Relaxed structures from a DFT study of interstitial F at the coincidence interface of B20 CoSi(001) with Ti-terminated TiN(111)

They can include metastable forms and reference structures, such as a clean host or a free molecule. Learned potentials proposed many of the starting structures, and made any amorphous part.

A slab (Co72FN45Si72Ti60, net moment 9.4 μB), relaxed in r2SCAN with the first 54 atoms held:
250
Lattice="8.7644 0 0 -4.3822 13.1466 0 0 0 34.04" pbc="T T F"
N 2.917 3.534 12.516
N 0.014 3.611 12.501
N -1.472 6.168 12.519
N 1.44 6.208 12.533
N 4.38 0.949 12.618
N 1.45 0.997 12.553
N 7.294 0.954 12.572
N 5.823 3.569 12.569
N 4.365 6.162 12.551
N -0.006 8.824 12.609
N 2.901 8.774 12.597
N 5.819 8.817 12.614
N -1.475 11.44 12.634
N 4.403 11.509 12.608
N 1.457 11.472 12.668
Ti 7.329 2.768 13.596
Ti 2.895 5.268 13.582
Ti 2.973 10.552 13.641
Ti 0.004 0.122 13.714
Ti 2.877 0.099 13.688
Ti -0.015 5.352 13.735
Ti -1.472 7.897 13.672
Ti 5.854 0.094 13.85
Ti 4.371 2.693 13.777
Ti 1.453 2.789 13.754
Ti 5.835 5.296 13.75
Ti 1.444 7.903 13.841
Ti 4.337 7.865 13.765
Ti -2.953 10.542 13.784
Ti -0.01 10.596 13.877
Si 2.731 1.835 15.731
Co -0.924 4.048 15.664
Co 3.558 4.154 15.66
Si 2.69 6.474 15.738
Si 6.923 1.785 15.807
Si -1.687 6.347 15.753
Co -0.784 8.612 15.798
Co 3.519 8.699 15.791
Co -0.718 12.825 15.825
Co 3.406 12.785 15.813
Si -1.666 10.73 15.935
Si 2.469 10.727 15.968
Si 1.313 4.169 16.13
Si -3.056 12.839 16.119
Si 5.69 4.057 16.34
Si 5.723 8.518 16.328
Co 0.435 1.923 16.429
Co 0.453 6.366 16.543
Co 4.849 6.366 16.525
Si 1.326 8.508 16.544
Co 4.838 10.729 16.612
Si 1.307 12.811 16.645
Co 4.795 1.92 16.656
Co 0.402 10.696 16.824
Ti -0.01 0.081 6.525
Ti 2.912 0.08 6.526
Ti 5.834 0.082 6.527
Ti 1.451 2.716 6.506
Ti 4.373 2.715 6.508
Ti 7.296 2.717 6.51
Ti -0.01 5.357 6.502
Ti 2.912 5.357 6.504
Ti 5.835 5.36 6.505
Ti -1.471 7.991 6.52
Ti 1.449 7.992 6.52
Ti 4.374 7.991 6.52
Ti -2.931 10.608 6.531
Ti -0.01 10.607 6.534
Ti 2.913 10.61 6.536
N -0.01 1.831 7.635
N 2.916 1.831 7.636
N 5.833 1.831 7.638
N -1.473 4.468 7.623
N 1.453 4.469 7.624
N 4.373 4.469 7.624
N -0.011 7.105 7.639
N 2.912 7.105 7.637
N 5.833 7.106 7.642
N -1.47 9.73 7.661
N 1.451 9.73 7.662
N 4.371 9.729 7.66
N 2.91 12.35 7.658
N -2.928 12.35 7.658
N -0.009 12.35 7.66
Ti -0.012 3.582 8.833
Ti 2.917 3.58 8.838
Ti 5.832 3.575 8.835
Ti -1.471 6.214 8.845
Ti 1.453 6.214 8.834
Ti 4.37 6.211 8.841
Ti 4.373 0.946 8.862
Ti 7.293 0.949 8.858
Ti 1.454 0.953 8.853
Ti -2.93 8.847 8.875
Ti -0.011 8.845 8.874
Ti 2.909 8.843 8.872
Ti -1.464 11.472 8.884
Ti 1.45 11.469 8.883
Ti 4.373 11.471 8.874
N -0.009 0.074 10.124
N 2.921 0.064 10.126
N 5.829 0.068 10.136
N 1.457 2.704 10.092
N 4.378 2.697 10.097
N 7.291 2.704 10.094
N -0.01 5.345 10.091
N 2.914 5.334 10.084
N 5.83 5.337 10.091
N -1.475 7.966 10.121
N 1.448 7.971 10.124
N 4.372 7.966 10.118
N -2.929 10.59 10.139
N 2.908 10.589 10.141
N -0.009 10.589 10.151
Ti 0.006 1.829 11.339
Ti 1.438 4.448 11.306
Ti 4.392 4.443 11.346
Ti -1.482 4.471 11.341
Ti 2.917 1.825 11.356
Ti 5.827 1.812 11.358
Ti -0.004 7.092 11.363
Ti 2.906 7.094 11.361
Ti 5.819 7.078 11.368
Ti -1.464 9.723 11.417
Ti 1.437 9.722 11.421
Ti 4.372 9.714 11.395
Ti -2.937 12.325 11.366
Ti 0.008 12.326 11.438
Ti 2.908 12.355 11.401
Co 2.559 0.958 17.848
Co -1.782 5.373 17.843
Co 2.593 5.375 17.804
Co 7.019 0.998 17.944
Si -0.875 3.223 17.88
Si 3.454 3.243 17.884
Si -0.892 7.61 17.941
Si 3.506 7.627 17.927
Co -1.811 9.732 17.966
Co 2.615 9.761 18.01
Si -0.923 12.006 18.041
Si 3.509 11.986 18.013
Si 0.465 1.04 18.706
Si 0.473 5.402 18.676
Si 4.841 5.404 18.677
Si 4.835 1.047 18.781
Co 1.345 3.159 18.76
Co 5.74 3.174 18.788
Co 1.358 7.539 18.811
Co 5.729 7.533 18.799
Si 4.842 9.793 18.773
Si 0.468 9.78 18.858
Co -3.042 11.931 18.859
Co 1.355 11.948 18.903
Co -0.843 4.099 20.046
Co 3.52 4.098 20.039
Si 2.641 1.867 20.128
Si 7.047 1.875 20.145
Si -1.723 6.218 20.117
Si 2.662 6.222 20.111
Co -0.863 8.45 20.107
Co 3.535 8.458 20.104
Co -0.871 12.883 20.126
Co 3.544 12.881 20.125
Si -1.733 10.613 20.185
Si 2.669 10.623 20.196
Si 1.289 4.046 20.924
Si 5.668 4.049 20.928
Co 0.421 1.917 21.01
Co 4.79 1.916 21.007
Co 0.419 6.273 20.989
Co 4.795 6.271 20.984
Si 1.294 8.408 20.971
Si 5.671 8.41 20.962
Co 0.409 10.668 21.047
Co 4.801 10.667 21.035
Si -3.102 12.821 20.986
Si 1.28 12.824 20.999
Co 2.597 0.997 22.298
Co 6.986 0.998 22.295
Si -0.903 3.232 22.329
Si 3.474 3.229 22.326
Co -1.778 5.359 22.268
Co 2.602 5.359 22.27
Si -0.902 7.592 22.337
Si 3.483 7.594 22.335
Co -1.784 9.737 22.304
Co 2.602 9.739 22.305
Si -0.911 11.995 22.36
Si 3.48 11.996 22.36
Si 0.464 5.41 23.135
Si 4.85 5.41 23.134
Si 0.462 1.047 23.166
Si 4.842 1.045 23.158
Co 1.339 3.182 23.202
Co 5.717 3.179 23.198
Co 1.335 7.551 23.204
Co 5.717 7.551 23.203
Si 0.468 9.796 23.167
Si 4.85 9.794 23.162
Co -3.048 11.946 23.219
Co 1.335 11.949 23.222
Co -0.851 4.103 24.479
Co 3.534 4.107 24.469
Si -1.737 6.236 24.541
Si 2.649 6.241 24.542
Co -0.845 8.482 24.48
Co 3.537 8.481 24.48
Co -0.85 12.875 24.489
Co 3.537 12.875 24.496
Si 2.632 1.863 24.573
Si 7.026 1.866 24.564
Si -1.737 10.626 24.561
Si 2.646 10.627 24.56
Si 1.279 4.052 25.348
Co 0.391 1.871 25.41
Co 4.768 1.89 25.379
Si 5.658 4.038 25.364
Co 0.396 6.274 25.361
Co 4.783 6.265 25.363
Si 1.282 8.425 25.366
Si 5.666 8.416 25.362
Co 4.78 10.642 25.373
Co 0.397 10.651 25.382
Si -3.106 12.799 25.375
Si 1.275 12.809 25.379
Co -1.742 5.344 26.648
Co 2.655 5.355 26.642
Co 2.608 0.95 26.674
Co 7.013 0.956 26.658
Co -1.735 9.707 26.652
Co 2.645 9.72 26.654
Si -0.885 3.199 26.879
Si 3.506 3.186 26.928
Si -0.867 7.569 26.915
Si 3.514 7.571 26.906
Si -0.866 11.961 26.94
Si 3.523 11.979 26.918
Co 1.319 3.163 27.408
Si 4.86 0.957 27.545
Co 5.695 3.131 27.494
Si 0.507 5.341 27.511
Si 4.878 5.335 27.53
Co 1.321 7.515 27.484
Co 5.703 7.504 27.486
Si 0.504 9.721 27.54
Si 4.879 9.7 27.525
Co -3.049 11.855 27.472
Co 1.322 11.894 27.496
Si 0.501 0.921 27.702
F 0.19 1.068 29.291

A slab (Co72FN45Si72Ti60, net moment 9.3 μB), relaxed in r2SCAN with the first 54 atoms held:
250
Lattice="8.7644 0 0 -4.3822 13.1466 0 0 0 34.04" pbc="T T F"
N 2.917 3.534 12.516
N 0.014 3.611 12.501
N -1.472 6.168 12.519
N 1.44 6.208 12.533
N 4.38 0.949 12.618
N 1.45 0.997 12.553
N 7.294 0.954 12.572
N 5.823 3.569 12.569
N 4.365 6.162 12.551
N -0.006 8.824 12.609
N 2.901 8.774 12.597
N 5.819 8.817 12.614
N -1.475 11.44 12.634
N 4.403 11.509 12.608
N 1.457 11.472 12.668
Ti 7.329 2.768 13.596
Ti 2.895 5.268 13.582
Ti 2.973 10.552 13.641
Ti 0.004 0.122 13.714
Ti 2.877 0.099 13.688
Ti -0.015 5.352 13.735
Ti -1.472 7.897 13.672
Ti 5.854 0.094 13.85
Ti 4.371 2.693 13.777
Ti 1.453 2.789 13.754
Ti 5.835 5.296 13.75
Ti 1.444 7.903 13.841
Ti 4.337 7.865 13.765
Ti -2.953 10.542 13.784
Ti -0.01 10.596 13.877
Si 2.731 1.835 15.731
Co -0.924 4.048 15.664
Co 3.558 4.154 15.66
Si 2.69 6.474 15.738
Si 6.923 1.785 15.807
Si -1.687 6.347 15.753
Co -0.784 8.612 15.798
Co 3.519 8.699 15.791
Co -0.718 12.825 15.825
Co 3.406 12.785 15.813
Si -1.666 10.73 15.935
Si 2.469 10.727 15.968
Si 1.313 4.169 16.13
Si -3.056 12.839 16.119
Si 5.69 4.057 16.34
Si 5.723 8.518 16.328
Co 0.435 1.923 16.429
Co 0.453 6.366 16.543
Co 4.849 6.366 16.525
Si 1.326 8.508 16.544
Co 4.838 10.729 16.612
Si 1.307 12.811 16.645
Co 4.795 1.92 16.656
Co 0.402 10.696 16.824
Ti -0.01 0.081 6.525
Ti 2.912 0.08 6.526
Ti 5.834 0.082 6.527
Ti 1.451 2.716 6.506
Ti 4.373 2.715 6.508
Ti 7.296 2.717 6.51
Ti -0.01 5.357 6.502
Ti 2.912 5.357 6.504
Ti 5.835 5.36 6.505
Ti -1.471 7.991 6.52
Ti 1.449 7.992 6.52
Ti 4.374 7.991 6.52
Ti -2.931 10.608 6.531
Ti -0.011 10.607 6.534
Ti 2.913 10.61 6.536
N -0.01 1.831 7.635
N 2.916 1.831 7.636
N 5.833 1.831 7.638
N -1.472 4.468 7.623
N 1.453 4.469 7.624
N 4.373 4.469 7.624
N -0.011 7.105 7.639
N 2.912 7.105 7.637
N 5.833 7.106 7.642
N -1.47 9.73 7.661
N 1.451 9.73 7.662
N 4.371 9.729 7.66
N 2.91 12.35 7.658
N -2.928 12.35 7.658
N -0.009 12.35 7.66
Ti -0.012 3.582 8.833
Ti 2.917 3.58 8.838
Ti 5.832 3.575 8.835
Ti -1.471 6.214 8.845
Ti 1.453 6.214 8.834
Ti 4.37 6.211 8.841
Ti 4.373 0.946 8.862
Ti 7.293 0.949 8.858
Ti 1.454 0.953 8.853
Ti -2.93 8.847 8.875
Ti -0.011 8.845 8.874
Ti 2.909 8.843 8.872
Ti -1.464 11.472 8.884
Ti 1.45 11.469 8.883
Ti 4.373 11.471 8.874
N -0.009 0.074 10.124
N 2.921 0.064 10.126
N 5.829 0.068 10.136
N 1.457 2.704 10.092
N 4.378 2.697 10.097
N 7.291 2.704 10.094
N -0.01 5.345 10.091
N 2.914 5.334 10.084
N 5.83 5.337 10.091
N -1.475 7.966 10.121
N 1.448 7.971 10.124
N 4.372 7.966 10.118
N -2.929 10.59 10.139
N 2.908 10.589 10.141
N -0.009 10.589 10.151
Ti 0.006 1.829 11.339
Ti 1.438 4.448 11.306
Ti 4.392 4.443 11.346
Ti -1.482 4.471 11.341
Ti 2.917 1.825 11.356
Ti 5.827 1.812 11.358
Ti -0.004 7.092 11.363
Ti 2.906 7.094 11.361
Ti 5.819 7.078 11.368
Ti -1.464 9.723 11.417
Ti 1.437 9.722 11.421
Ti 4.372 9.714 11.395
Ti -2.937 12.325 11.366
Ti 0.008 12.326 11.438
Ti 2.908 12.355 11.401
Co 2.559 0.957 17.848
Co -1.781 5.374 17.843
Co 2.593 5.376 17.804
Co 7.019 0.997 17.943
Si -0.875 3.223 17.879
Si 3.455 3.244 17.883
Si -0.892 7.611 17.942
Si 3.507 7.628 17.929
Co -1.811 9.732 17.966
Co 2.615 9.761 18.011
Si -0.924 12.005 18.041
Si 3.509 11.985 18.013
Si 0.465 1.037 18.705
Si 0.474 5.404 18.675
Si 4.842 5.406 18.675
Si 4.835 1.046 18.78
Co 1.346 3.159 18.758
Co 5.74 3.174 18.786
Co 1.358 7.54 18.812
Co 5.729 7.535 18.8
Si 4.841 9.791 18.775
Si 0.468 9.78 18.859
Co -3.042 11.929 18.859
Co 1.355 11.946 18.903
Co -0.842 4.101 20.043
Co 3.522 4.101 20.037
Si 2.644 1.867 20.124
Si 7.046 1.871 20.142
Si -1.721 6.222 20.113
Si 2.664 6.224 20.113
Co -0.863 8.451 20.11
Co 3.535 8.456 20.109
Co -0.869 12.88 20.125
Co 3.542 12.877 20.125
Si -1.734 10.612 20.188
Si 2.669 10.621 20.199
Si 1.289 4.047 20.922
Si 5.667 4.048 20.92
Co 0.423 1.913 21.001
Co 4.792 1.916 21.005
Co 0.418 6.276 20.991
Co 4.799 6.274 20.995
Si 1.293 8.408 20.975
Si 5.673 8.41 20.965
Co 4.8 10.664 21.04
Si -3.101 12.818 20.985
Si 1.281 12.822 20.999
Co 0.409 10.665 21.051
Co 2.6 0.996 22.29
Co 6.984 0.998 22.294
Si -0.904 3.228 22.307
Si 3.478 3.233 22.324
Co 2.602 5.359 22.271
Co 6.969 5.361 22.263
Si -0.904 7.592 22.345
Si 3.482 7.593 22.344
Co -1.785 9.734 22.311
Co 2.601 9.736 22.31
Si -0.91 11.993 22.36
Si 3.478 11.995 22.361
Si 0.472 5.418 23.134
Si 4.847 5.408 23.146
Si 0.461 1.045 23.156
Si 4.85 1.045 23.158
Co 1.343 3.188 23.193
Co 5.725 3.183 23.189
Co 5.718 7.544 23.215
Co 1.333 7.551 23.215
Si 0.464 9.793 23.174
Si 4.847 9.792 23.169
Co -3.051 11.943 23.22
Co 1.335 11.946 23.225
Co -0.855 4.123 24.41
Si 2.642 1.869 24.545
Co 3.537 4.107 24.476
Co -0.853 8.477 24.493
Co 3.534 8.481 24.49
Co -0.844 12.872 24.488
Co 3.522 12.876 24.497
Si 7.045 1.9 24.595
Si -1.749 6.225 24.582
Si 2.638 6.23 24.551
Si -1.739 10.624 24.565
Si 2.642 10.625 24.566
Co 0.413 1.879 25.346
Co 4.778 1.889 25.362
Si 1.217 4.025 25.383
Si 5.703 4.035 25.362
Co 0.378 6.262 25.382
Co 4.779 6.263 25.376
Si 1.273 8.416 25.377
Si 5.656 8.418 25.377
Co 0.394 10.65 25.387
Co 4.776 10.653 25.389
Si -3.109 12.813 25.36
Si 1.288 12.818 25.381
Co 2.629 0.96 26.64
Co 2.624 5.334 26.642
Co 7.029 0.983 26.694
Co -1.738 5.311 26.727
Co -1.751 9.719 26.664
Co 2.632 9.72 26.663
Si 3.496 3.193 26.889
Si -0.884 7.559 26.941
Si 3.498 7.567 26.907
Si -0.885 11.961 26.914
Si 3.492 11.965 26.915
Co 5.674 3.124 27.442
Si 0.481 0.993 27.496
Si 4.854 0.955 27.512
Co 1.313 3.128 27.487
Si 0.497 5.328 27.526
Si 4.858 5.323 27.515
Co 1.311 7.504 27.493
Co 5.68 7.509 27.498
Si 0.488 9.711 27.545
Si 4.872 9.723 27.545
Co -3.081 11.91 27.498
Co 1.3 11.893 27.502
Si -0.898 3.197 27.949
F 7.669 3.252 29.567
